Relaxed structures: I4/mmm Pt2Si(100) on F-43m GaSb(100)

3 cells of Pt2Si(100) on 4 of GaSb(100), with [001] along [001]; the film is strained by +3.4% and +2.6% in the plane and −3.9% along its normal. The learned potential PET-MAD placed the film on the substrate, for up to three pairs of terminations. DFT then relaxed up to 6 Å on each side of the interface, with the rest of the substrate held and the rest of the film rigid, and the same atoms of each slab alone.

The interface (32 Ga, 36 Pt, 32 Sb and 18 Si atoms), relaxed in r2SCAN+rVV10:
118
Lattice="4.3202 4.3202 0 -8.6404 8.6404 0 0 0 48" pbc="T T F"
Ga -4.312 4.32 7.194
Ga -8.632 8.64 7.194
Sb -1.821 4.32 7.309
Sb 1.836 4.323 7.313
Sb -6.141 8.64 7.309
Sb -2.484 8.643 7.313
Ga -2.161 2.16 8.919
Ga 2.159 2.159 8.916
Ga -6.481 6.48 8.919
Ga -2.162 6.48 8.916
Sb 0 2.151 10.49
Sb -4.32 6.472 10.49
Sb -0.001 6.491 10.49
Sb -4.321 10.811 10.49
Ga 0 0 12.009
Ga -4.32 4.32 12.009
Ga 0 4.32 12.009
Ga -4.32 8.64 12.009
Sb -2.16 4.32 13.537
Sb 2.16 4.32 13.537
Sb -6.48 8.64 13.537
Sb -2.16 8.64 13.537
Ga -2.16 2.16 15.064
Ga 2.16 2.16 15.064
Ga -6.48 6.48 15.064
Ga -2.16 6.48 15.064
Sb 0 2.16 16.591
Sb -4.32 6.48 16.591
Sb 0 6.48 16.591
Sb -4.32 10.8 16.591
Ga 0 0 18.119
Ga -4.32 4.32 18.119
Ga 0 4.32 18.119
Ga -4.32 8.64 18.119
Sb -2.16 4.32 19.646
Sb 2.16 4.32 19.646
Sb -6.48 8.64 19.646
Sb -2.16 8.64 19.646
Ga -2.16 2.16 21.174
Ga 2.16 2.16 21.174
Ga -6.48 6.48 21.174
Ga -2.16 6.48 21.174
Sb 0 2.16 22.701
Sb -4.32 6.48 22.701
Sb 0 6.48 22.701
Sb -4.32 10.8 22.701
Ga 0 0 24.228
Ga -4.32 4.32 24.228
Ga 0 4.32 24.228
Ga -4.32 8.64 24.228
Sb -2.136 4.226 25.724
Sb -2.184 8.702 25.742
Sb 2.1 4.311 25.792
Sb -6.426 8.631 25.78
Ga -2.189 6.447 27.072
Ga 2.14 2.141 27.355
Ga -6.453 6.497 27.386
Ga 2.086 6.462 27.39
Sb -0.043 1.492 28.805
Sb -4.15 6.185 28.779
Sb -0.235 6.76 28.782
Sb -4.313 11.355 28.829
Ga 0.141 4.554 30.071
Ga -3.602 8.146 30.423
Pt -0.352 2.503 31.241
Pt -1.159 7.651 31.237
Pt -3.252 5.302 31.3
Pt -3.812 10.478 31.265
Si -2.825 2.914 31.468
Si -5.666 5.802 31.514
Pt -6.08 8.189 31.482
Pt 2.051 4.869 31.586
Si -8.498 8.632 31.58
Si 0.787 3.628 33.205
Si -2.094 6.477 33.182
Si -4.966 9.382 33.235
Pt -1.673 4.009 33.254
Pt 0.339 6.167 33.301
Pt -4.517 6.874 33.345
Pt -2.496 9.001 33.286
Pt -7.44 9.838 33.317
Pt -5.332 11.818 33.337
Pt 1.879 4.718 35.148
Pt -0.311 2.544 35.164
Si -2.812 2.903 35.18
Pt -3.151 5.382 35.168
Si -5.675 5.776 35.196
Pt -1.02 7.612 35.163
Pt -6.055 8.293 35.168
Si -8.558 8.668 35.184
Pt -3.847 10.467 35.178
Si 0.799 3.624 37.072
Pt -1.705 3.998 37.065
Pt 0.422 6.127 37.065
Si -2.081 6.504 37.072
Pt -4.585 6.878 37.065
Pt -2.458 9.007 37.065
Si -4.961 9.384 37.072
Pt -7.465 9.759 37.065
Pt -5.338 11.887 37.065
Pt -0.329 2.494 38.92
Pt 1.929 4.753 38.921
Pt -3.209 5.375 38.92
Pt -0.951 7.633 38.921
Pt -6.089 8.255 38.92
Pt -3.831 10.514 38.921
Si -2.8 2.905 39.05
Si -5.68 5.785 39.05
Si -8.56 8.666 39.05
Pt -1.608 4.095 40.749
Pt 0.327 6.032 40.748
Pt -4.488 6.975 40.749
Pt -2.553 8.912 40.748
Pt -7.368 9.856 40.749
Pt -5.433 11.793 40.748
Si 0.8 3.625 40.82
Si -2.08 6.505 40.82
Si -4.96 9.385 40.82

The strained slab of I4/mmm Pt2Si(100) alone (36 Pt and 18 Si atoms), relaxed in r2SCAN+rVV10:
54
Lattice="4.3202 4.3202 0 -8.6404 8.6404 0 0 0 22.4" pbc="T T F"
Si -2.802 2.882 6.449
Si -5.682 5.763 6.449
Si -8.563 8.643 6.449
Pt -0.405 2.399 6.559
Pt 2.001 4.805 6.559
Pt -3.286 5.279 6.559
Pt -0.879 7.685 6.559
Pt -6.166 8.16 6.559
Pt -3.76 10.565 6.559
Si 0.797 3.602 8.275
Si -2.083 6.482 8.275
Si -4.963 9.363 8.276
Pt -1.683 4.002 8.389
Pt 0.398 6.082 8.389
Pt -4.563 6.882 8.389
Pt -2.482 8.963 8.389
Pt -7.443 9.762 8.389
Pt -5.363 11.843 8.389
Pt -0.291 2.513 10.246
Si -2.803 2.882 10.245
Pt 1.886 4.69 10.246
Pt -3.171 5.393 10.246
Si -5.683 5.762 10.245
Pt -0.994 7.571 10.246
Pt -6.052 8.274 10.246
Si -8.563 8.642 10.245
Pt -3.875 10.451 10.246
Si 0.797 3.603 12.149
Pt -1.707 3.977 12.142
Pt 0.42 6.105 12.143
Si -2.083 6.483 12.149
Pt -4.588 6.857 12.142
Pt -2.46 8.985 12.143
Si -4.963 9.363 12.149
Pt -7.468 9.737 12.142
Pt -5.34 11.866 12.143
Pt -0.331 2.473 13.997
Pt 1.927 4.732 13.998
Pt -3.211 5.353 13.997
Pt -0.953 7.612 13.998
Pt -6.091 8.233 13.997
Pt -3.834 10.492 13.998
Si -2.802 2.884 14.127
Si -5.683 5.764 14.127
Si -8.563 8.644 14.127
Pt -1.61 4.074 15.826
Pt 0.325 6.011 15.825
Pt -4.49 6.954 15.826
Pt -2.555 8.891 15.825
Pt -7.37 9.834 15.826
Pt -5.435 11.771 15.825
Si 0.798 3.604 15.897
Si -2.082 6.484 15.897
Si -4.962 9.364 15.897

The interface (32 Ga, 36 Pt, 32 Sb and 18 Si atoms), relaxed in r2SCAN+rVV10:
118
Lattice="4.3202 4.3202 0 -8.6404 8.6404 0 0 0 50.4" pbc="T T F"
Sb 2.071 4.321 7.6
Sb -2.249 8.641 7.6
Ga 2.164 2.728 9.585
Ga 2.168 5.904 9.588
Ga -2.156 7.048 9.585
Ga -2.153 10.225 9.588
Sb 0.003 2.159 11.008
Sb -4.317 6.479 11.008
Sb 0.004 6.491 11.005
Sb -4.316 10.811 11.005
Ga -0.023 4.326 12.549
Ga -4.343 8.646 12.549
Ga -4.298 4.324 12.56
Ga -8.618 8.645 12.56
Sb -2.16 4.32 14.089
Sb 2.16 4.32 14.089
Sb -6.48 8.64 14.089
Sb -2.16 8.64 14.089
Ga -2.16 2.16 15.616
Ga 2.16 2.16 15.616
Ga -6.48 6.48 15.616
Ga -2.16 6.48 15.616
Sb 0 2.16 17.144
Sb -4.32 6.48 17.144
Sb 0 6.48 17.144
Sb -4.32 10.8 17.144
Ga 0 0 18.671
Ga -4.32 4.32 18.671
Ga 0 4.32 18.671
Ga -4.32 8.64 18.671
Sb -2.16 4.32 20.199
Sb 2.16 4.32 20.199
Sb -6.48 8.64 20.199
Sb -2.16 8.64 20.199
Ga -2.16 2.16 21.726
Ga 2.16 2.16 21.726
Ga -6.48 6.48 21.726
Ga -2.16 6.48 21.726
Sb 0 2.16 23.253
Sb -4.32 6.48 23.253
Sb 0 6.48 23.253
Sb -4.32 10.8 23.253
Ga 0 0 24.781
Ga -4.32 4.32 24.781
Ga 0 4.32 24.781
Ga -4.32 8.64 24.781
Sb -2.16 4.32 26.308
Sb 2.16 4.32 26.308
Sb -6.48 8.64 26.308
Sb -2.16 8.64 26.308
Ga -2.065 6.445 27.786
Ga -2.255 10.836 27.786
Ga -2.16 2.179 27.892
Ga -6.481 10.781 27.891
Sb -4.321 6.48 29.114
Sb 0 2.161 29.508
Sb -0.022 6.592 29.453
Sb -4.3 10.689 29.453
Ga -3.378 8.412 30.676
Ga -0.948 8.87 30.676
Ga -0.028 4.411 30.964
Ga -4.292 12.87 30.961
Sb -2.813 4.953 32.108
Sb -5.836 8.016 32.106
Pt -3.171 7.566 33.205
Pt -1.158 9.725 33.205
Si 2.156 4.325 33.422
Pt -0.243 4.807 33.351
Pt 1.719 6.888 33.403
Pt -6.048 10.4 33.403
Pt -4.088 12.482 33.351
Si -0.704 7.234 33.515
Si -3.624 10.056 33.515
Si -1.404 3.597 35.212
Si -4.325 6.485 35.204
Si -7.246 9.372 35.211
Pt -1.063 1.12 35.264
Pt 1.054 3.208 35.264
Pt -3.95 4.062 35.313
Pt -1.838 6.093 35.283
Pt -6.811 6.876 35.284
Pt -4.699 8.908 35.313
Si 2.156 4.324 37.149
Pt -0.34 4.704 37.144
Pt 1.786 6.842 37.138
Pt -6.115 10.448 37.137
Pt -3.989 12.585 37.144
Si -0.724 7.212 37.169
Pt -3.215 7.567 37.158
Pt -1.114 9.723 37.158
Si -3.605 10.078 37.17
Pt -1.069 1.1 39.041
Pt 1.059 3.228 39.041
Si -1.444 3.606 39.048
Pt -3.949 3.98 39.041
Pt -1.821 6.108 39.041
Si -4.325 6.486 39.048
Pt -6.829 6.86 39.041
Pt -4.701 8.988 39.041
Si -7.205 9.366 39.048
Pt -0.315 4.735 40.897
Pt 1.748 6.796 40.896
Pt -3.195 7.615 40.897
Pt -1.133 9.677 40.896
Pt -6.075 10.495 40.897
Pt -4.013 12.557 40.896
Si 2.157 4.327 41.026
Si -0.724 7.207 41.026
Si -3.604 10.088 41.026
Pt -0.971 1.197 42.725
Pt 0.964 3.134 42.724
Pt -3.851 4.077 42.725
Pt -1.916 6.014 42.724
Pt -6.731 6.957 42.725
Pt -4.796 8.894 42.724
Si -1.443 3.607 42.796
Si -4.324 6.487 42.796
Si -7.204 9.367 42.796
